Relaxed surfaces of PtTi5B8 (Pmmm)

Miller indices refer to the conventional cell with roughly a = 3.0 Å, b = 3.2 Å, c = 13.7 Å. A slab's termination, or an adsorbate's site, needn't be the most stable one. Unless it was free, the lattice is the bulk crystal's, which may come from another functional.

A (001) slab with Pt beyond the crystal's formula (8 B, 2 Pt and 5 Ti atoms), relaxed in r2SCAN:
15
Lattice="3.0267 0 0 0 3.2742 0 0 0 28.144" pbc="T T F"
Pt 0 0 7.455
Ti 1.513 1.637 8.899
B 0 0 9.724
B 1.513 0 10.58
Ti 0 1.637 11.445
B 1.513 0 12.336
B 0 0 13.201
Ti 1.513 1.637 14.072
B 0 0 14.943
B 1.513 0 15.808
Ti 0 1.637 16.699
B 1.513 0 17.564
B 0 0 18.42
Ti 1.513 1.637 19.245
Pt 0 0 20.689

A (001) slab with B4PtTi4 beyond the crystal's formula (12 B, 2 Pt and 9 Ti atoms), relaxed in r2SCAN:
23
Lattice="3.0267 0 0 0 3.2742 0 0 0 36.3465" pbc="T T F"
Ti 0 1.637 7.482
B 1.513 0 8.152
B 0 0 9.085
Ti 1.513 1.637 9.804
Pt 0 0 11.454
Ti 1.513 1.637 13.048
B 0 0 13.792
B 1.513 0 14.686
Ti 0 1.637 15.552
B 1.513 0 16.436
B 0 0 17.304
Ti 1.513 1.637 18.173
B 0 0 19.042
B 1.513 0 19.91
Ti 0 1.637 20.795
B 1.513 0 21.661
B 0 0 22.555
Ti 1.513 1.637 23.298
Pt 0 0 24.893
Ti 1.513 1.637 26.542
B 0 0 27.261
B 1.513 0 28.194
Ti 0 1.637 28.864

A (001) slab (16 B, 2 Pt and 10 Ti atoms), relaxed in r2SCAN:
28
Lattice="3.0267 0 0 0 6.5483 0 0 0 28.144" pbc="T T F"
Pt 0 0 7.398
Ti 1.513 1.591 8.926
Ti 1.513 4.957 8.926
B 0 0 9.748
B 0 3.274 9.652
B 1.513 0 10.599
B 1.513 3.274 10.552
Ti 0 1.639 11.44
Ti 0 4.909 11.44
B 1.513 3.274 12.324
B 1.513 0 12.35
B 0 0 13.212
B 0 3.274 13.189
Ti 1.513 1.637 14.072
Ti 1.513 4.911 14.072
B 0 3.274 14.932
B 0 0 14.955
B 1.513 0 15.82
B 1.513 3.274 15.794
Ti 0 1.635 16.704
Ti 0 4.913 16.704
B 1.513 3.274 17.545
B 1.513 0 17.592
B 0 3.274 18.396
B 0 0 18.492
Ti 1.513 1.683 19.218
Ti 1.513 4.865 19.218
Pt 0 3.274 20.746

A (001) slab with B8Ti5 beyond the crystal's formula (16 B, 1 Pt and 10 Ti atoms), relaxed in r2SCAN:
27
Lattice="3.0267 0 0 0 3.2742 0 0 0 38.3788" pbc="T T F"
Ti 1.513 1.637 7.363
B 0 0 8.069
B 1.513 0 8.967
Ti 0 1.637 9.84
B 1.513 0 10.73
B 0 0 11.596
Ti 1.513 1.637 12.464
B 0 0 13.333
B 1.513 0 14.202
Ti 0 1.637 15.086
B 1.513 0 15.952
B 0 0 16.85
Ti 1.513 1.637 17.583
Pt 0 0 19.189
Ti 1.513 1.637 20.796
B 0 0 21.529
B 1.513 0 22.427
Ti 0 1.637 23.293
B 1.513 0 24.177
B 0 0 25.045
Ti 1.513 1.637 25.915
B 0 0 26.783
B 1.513 0 27.649
Ti 0 1.637 28.538
B 1.513 0 29.412
B 0 0 30.31
Ti 1.513 1.637 31.016

A (001) slab with Ti beyond the crystal's formula (8 B, 1 Pt and 6 Ti atoms), relaxed in r2SCAN:
15
Lattice="3.0267 0 0 0 3.2742 0 0 0 28.144" pbc="T T F"
Ti 1.513 1.637 7.497
B 0 0 8.174
B 1.513 0 9.076
Ti 0 1.637 9.96
B 1.513 0 10.844
B 0 0 11.742
Ti 1.513 1.637 12.451
Pt 0 0 14.072
Ti 1.513 1.637 15.693
B 0 0 16.402
B 1.513 0 17.3
Ti 0 1.637 18.184
B 1.513 0 19.068
B 0 0 19.97
Ti 1.513 1.637 20.647

A (001) slab with B4Ti3 beyond the crystal's formula (12 B, 1 Pt and 8 Ti atoms), relaxed in r2SCAN:
21
Lattice="3.0267 0 0 0 3.2742 0 0 0 33.3856" pbc="T T F"
Ti 0 1.637 7.476
B 1.513 0 8.184
B 0 0 9.082
Ti 1.513 1.637 9.97
B 0 0 10.841
B 1.513 0 11.711
Ti 0 1.637 12.578
B 1.513 0 13.458
B 0 0 14.354
Ti 1.513 1.637 15.091
Pt 0 0 16.693
Ti 1.513 1.637 18.295
B 0 0 19.032
B 1.513 0 19.928
Ti 0 1.637 20.808
B 1.513 0 21.675
B 0 0 22.544
Ti 1.513 1.637 23.416
B 0 0 24.304
B 1.513 0 25.201
Ti 0 1.637 25.909
